Relaxed structures: C2/m As2Te3(001) on C2/c LuNbO4(110)

3 cells of As2Te3(001) on 3 of LuNbO4(110), with [130] along [1-1-2]; the film is strained by +3.2% and −1.9% in the plane and +0.6% along its normal. The learned potential PET-MAD placed the film on the substrate, for up to three pairs of terminations. DFT then relaxed up to 6 Å on each side of the interface, with the rest of the substrate held and the rest of the film rigid, and the same atoms of each slab alone.

The interface (36 As, 24 Lu, 24 Nb, 96 O and 54 Te atoms), relaxed in r2SCAN+rVV10:
234
Lattice="-7.3553 5.9421 0 -7.7014 -5.9421 0 0 0 61.44" pbc="T T F"
O -11.198 -0.088 6.503
O -6.179 -0.088 6.503
O -1.161 -0.088 6.503
Lu -12.595 -1.725 7.036
Lu -7.576 -1.725 7.036
Lu -2.557 -1.725 7.036
O -6.718 -3.754 7.121
O -9.055 2.189 7.121
O -4.036 2.189 7.121
O -9.156 -3.226 7.439
O -11.493 2.716 7.439
O -6.474 2.716 7.439
Nb -7.928 -5.079 7.768
Nb -10.265 0.863 7.768
Nb -5.246 0.863 7.768
O -13.937 -0.456 8.122
O -8.918 -0.456 8.122
O -3.899 -0.456 8.122
O -11.539 -1.672 8.794
O -6.52 -1.672 8.794
O -8.857 4.271 8.794
Nb -10.339 -3.134 8.925
Nb -5.32 -3.134 8.925
Nb -7.656 2.808 8.925
O -11.392 0.99 9.364
O -6.373 0.99 9.364
O -1.354 0.99 9.364
O -6.509 -4.338 9.814
O -8.845 1.604 9.814
O -3.826 1.604 9.814
O -9.192 -2.398 10.192
O -4.173 -2.398 10.192
Lu -12.941 -0.463 10.208
Lu -7.922 -0.463 10.208
Lu -2.903 -0.463 10.208
O -6.51 3.544 10.192
Lu -8.068 -3.948 11.387
O -11.838 -2.035 11.403
O -6.819 -2.035 11.403
Lu -10.405 1.994 11.387
Lu -5.386 1.994 11.387
O -9.155 3.907 11.403
O -14.472 -0.109 11.821
O -9.454 -0.109 11.821
O -4.435 -0.109 11.821
O -11.963 0.505 12.116
O -6.944 0.505 12.116
O -1.925 0.505 12.116
Nb -10.6 -1.422 12.622
Nb -5.582 -1.422 12.622
Nb -7.918 4.52 12.622
O -9.389 -2.797 12.924
O -4.37 -2.797 12.924
O -6.707 3.146 12.924
O -6.966 -3.868 13.34
O -9.302 2.074 13.34
O -4.283 2.074 13.34
Nb -13.11 0.7 13.643
Nb -8.091 0.7 13.643
Nb -3.072 0.7 13.643
O -11.747 -1.228 14.148
O -6.729 -1.228 14.148
O -1.71 -1.228 14.148
O -14.257 -0.614 14.444
O -9.238 -0.614 14.444
O -4.219 -0.614 14.444
Lu -8.264 -2.716 14.857
O -11.899 1.321 14.905
O -6.88 1.321 14.905
O -1.861 1.321 14.905
Lu -10.6 3.226 14.857
Lu -5.582 3.226 14.857
O -7.139 -4.277 16.002
Lu -10.774 -0.239 16.049
Lu -5.755 -0.239 16.049
Lu -0.736 -0.239 16.049
O -9.475 1.666 16.002
O -4.456 1.666 16.002
O -9.8 -2.341 16.463
O -4.781 -2.341 16.463
O -7.117 3.601 16.463
O -12.309 -1.727 16.758
O -7.29 -1.727 16.758
O -2.271 -1.727 16.758
Nb -5.928 -3.655 17.264
Nb -8.264 2.288 17.264
Nb -3.245 2.288 17.264
O -12.072 0.913 17.566
O -7.053 0.913 17.566
O -2.034 0.913 17.566
O -14.667 -0.159 17.982
O -9.648 -0.159 17.982
O -4.629 -0.159 17.982
Nb -8.437 -1.533 18.284
Nb -3.418 -1.533 18.284
Nb -5.755 4.409 18.284
O -7.074 -3.46 18.79
O -9.411 2.482 18.79
O -4.392 2.482 18.79
O -9.579 -2.854 19.091
O -4.561 -2.848 19.096
O -6.899 3.098 19.078
Lu -8.607 -4.954 19.491
O -12.224 -0.913 19.518
O -7.204 -0.917 19.515
O -2.193 -0.894 19.512
Lu -10.955 0.991 19.503
Lu -5.944 0.995 19.49
Lu -11.118 -2.456 20.681
Lu -6.105 -2.486 20.686
O -9.837 -0.58 20.658
O -4.842 -0.574 20.675
Lu -8.442 3.466 20.672
O -7.152 5.37 20.672
O -7.495 1.411 21.025
O -12.507 1.373 21.096
O -2.41 1.414 21.144
O -7.639 -3.956 21.439
O -9.979 1.99 21.431
O -4.922 1.986 21.449
Nb -3.675 0.145 21.93
Nb -8.667 0.177 21.906
Nb -13.688 0.128 21.953
O -12.492 -1.323 22.139
O -7.52 -1.332 22.124
O -2.47 -1.297 22.086
O -7.421 3.503 22.722
O -10.124 -2.469 22.781
O -5.133 -2.499 22.755
Nb -8.869 -3.872 22.924
Nb -11.14 2.086 23.008
Nb -6.065 2.186 23.016
O -9.899 0.264 23.348
O -7.59 -5.649 23.39
O -4.847 0.255 23.403
O -7.289 0.847 23.608
O -12.347 0.766 23.736
O -2.3 0.781 23.692
Lu -6.403 -1.163 23.849
Lu -8.771 4.688 23.887
Lu -11.415 -1.192 23.958
O -10.136 2.985 24.223
O -5.087 3.025 24.311
O -7.854 -2.969 24.382
As -7.483 -4.116 25.937
As -7.632 -0.278 26.354
As -7.271 3.725 26.395
Te -10.128 -0.253 27.027
Te -2.232 1.799 27.043
Te -9.768 3.876 27.162
Te -6.397 -2.286 27.591
Te -6.342 1.579 27.711
Te -13.826 -0.394 27.869
As -9.179 -2.331 29.042
As -1.508 -0.222 29.003
As -9.006 1.752 29.207
Te -11.592 -2.246 30.187
Te -4.007 -0.193 30.181
Te -11.514 1.788 30.219
Te -8.043 -0.232 30.846
Te -7.944 3.687 30.812
Te -8.141 -4.176 30.858
As -3.057 -2.221 31.943
As -10.528 -0.241 31.943
As -2.942 1.74 31.943
Te -5.761 -2.134 33.392
Te -13.232 -0.153 33.392
Te -5.646 1.828 33.392
Te -9.739 -2.228 33.893
Te -2.153 -0.247 33.893
Te -9.624 1.734 33.893
As -12.188 -2.175 34.891
As -4.602 -0.194 34.891
As -12.073 1.786 34.891
As -8.335 -4.256 36.203
As -8.22 -0.294 36.203
As -8.104 3.667 36.203
Te -3.195 -2.21 37.216
Te -10.666 -0.229 37.216
Te -3.08 1.752 37.216
Te -7.163 -2.318 37.693
Te -14.634 -0.337 37.693
Te -7.048 1.643 37.693
As -9.864 -2.223 39.158
As -2.278 -0.243 39.158
As -9.748 1.738 39.158
Te -4.818 -0.184 40.213
Te -12.288 1.797 40.213
Te -4.702 3.778 40.213
Te -8.933 -4.248 40.931
Te -8.818 -0.287 40.931
Te -8.702 3.674 40.931
As -3.889 -2.221 41.988
As -11.36 -0.241 41.988
As -3.774 1.74 41.988
Te -6.593 -2.134 43.437
Te -14.064 -0.153 43.437
Te -6.478 1.828 43.437
Te -10.571 -2.228 43.938
Te -2.985 -0.247 43.938
Te -10.456 1.734 43.938
As -5.55 -4.156 44.936
As -5.434 -0.194 44.936
As -5.319 3.767 44.936
As -9.167 -4.256 46.248
As -9.052 -0.294 46.248
As -8.936 3.667 46.248
Te -4.027 -2.21 47.261
Te -11.498 -0.229 47.261
Te -3.912 1.752 47.261
Te -7.995 -2.318 47.738
Te -7.88 1.643 47.738
Te -7.764 5.605 47.738
As -10.696 -2.223 49.204
As -3.11 -0.243 49.204
As -10.58 1.738 49.204
Te -5.736 -4.176 50.279
Te -5.62 -0.214 50.279
Te -5.505 3.747 50.279
Te -9.752 -4.235 50.988
Te -9.636 -0.273 50.988
Te -9.521 3.688 50.988
As -4.666 -2.216 52.066
As -12.137 -0.235 52.066
As -4.551 1.746 52.066
Te -7.411 -2.167 53.454
Te -7.296 1.794 53.454
Te -7.181 5.755 53.454
Te -11.398 -2.261 54.032
Te -3.812 -0.28 54.032
Te -11.283 1.7 54.032
As -6.382 -4.176 54.9
As -6.266 -0.215 54.9
As -6.151 3.746 54.9

The strained slab of C2/m As2Te3(001) alone (36 As and 54 Te atoms), relaxed in r2SCAN+rVV10:
90
Lattice="-7.3553 5.9421 0 -7.7014 -5.9421 0 0 0 43.2" pbc="T T F"
As -7.512 -4.201 7.326
As -7.396 -0.24 7.326
As -7.281 3.722 7.325
Te -9.858 -0.186 8.142
Te -2.272 1.794 8.142
Te -9.742 3.775 8.142
Te -6.407 -2.247 8.816
Te -13.878 -0.266 8.816
Te -6.292 1.714 8.816
As -9.138 -2.209 10.114
As -1.552 -0.228 10.115
As -9.023 1.752 10.115
Te -11.613 -2.165 11.211
Te -4.027 -0.184 11.212
Te -11.498 1.797 11.212
Te -8.168 -4.213 11.882
Te -8.053 -0.251 11.882
Te -7.938 3.71 11.882
As -3.076 -2.203 12.971
As -10.547 -0.223 12.971
As -2.961 1.758 12.971
Te -5.78 -2.116 14.42
Te -13.251 -0.135 14.42
Te -5.665 1.846 14.42
Te -9.758 -2.21 14.921
Te -2.172 -0.229 14.921
Te -9.643 1.752 14.921
As -12.208 -2.157 15.919
As -4.622 -0.176 15.919
As -12.092 1.804 15.919
As -8.354 -4.238 17.231
As -8.239 -0.276 17.231
As -8.123 3.685 17.231
Te -3.214 -2.192 18.244
Te -10.685 -0.211 18.244
Te -3.099 1.77 18.244
Te -7.182 -2.3 18.721
Te -14.653 -0.319 18.721
Te -7.067 1.661 18.721
As -9.883 -2.205 20.186
As -2.297 -0.225 20.186
As -9.768 1.756 20.186
Te -4.837 -0.166 21.241
Te -12.307 1.815 21.241
Te -4.721 3.796 21.241
Te -8.952 -4.23 21.959
Te -8.837 -0.269 21.959
Te -8.722 3.692 21.959
As -3.909 -2.203 23.016
As -11.379 -0.223 23.016
As -3.793 1.758 23.016
Te -6.612 -2.116 24.465
Te -14.083 -0.135 24.465
Te -6.497 1.846 24.465
Te -10.59 -2.21 24.967
Te -3.004 -0.229 24.967
Te -10.475 1.752 24.967
As -5.569 -4.138 25.964
As -5.454 -0.176 25.964
As -5.338 3.785 25.964
As -9.186 -4.238 27.276
As -9.071 -0.276 27.276
As -8.956 3.685 27.276
Te -4.046 -2.192 28.289
Te -11.517 -0.211 28.289
Te -3.931 1.77 28.289
Te -8.014 -2.3 28.766
Te -0.428 -0.319 28.766
Te -7.899 1.661 28.766
As -10.715 -2.205 30.232
As -3.129 -0.225 30.232
As -10.6 1.756 30.232
Te -5.755 -4.158 31.307
Te -5.639 -0.196 31.307
Te -5.524 3.765 31.307
Te -9.771 -4.217 32.016
Te -9.656 -0.255 32.016
Te -9.54 3.706 32.016
As -4.685 -2.198 33.094
As -12.156 -0.217 33.094
As -4.57 1.764 33.094
Te -7.43 -2.149 34.482
Te -7.315 1.812 34.482
Te -7.2 5.773 34.482
Te -11.417 -2.243 35.06
Te -3.831 -0.262 35.06
Te -11.302 1.718 35.06
As -6.401 -4.158 35.929
As -6.285 -0.197 35.929
As -6.17 3.764 35.929
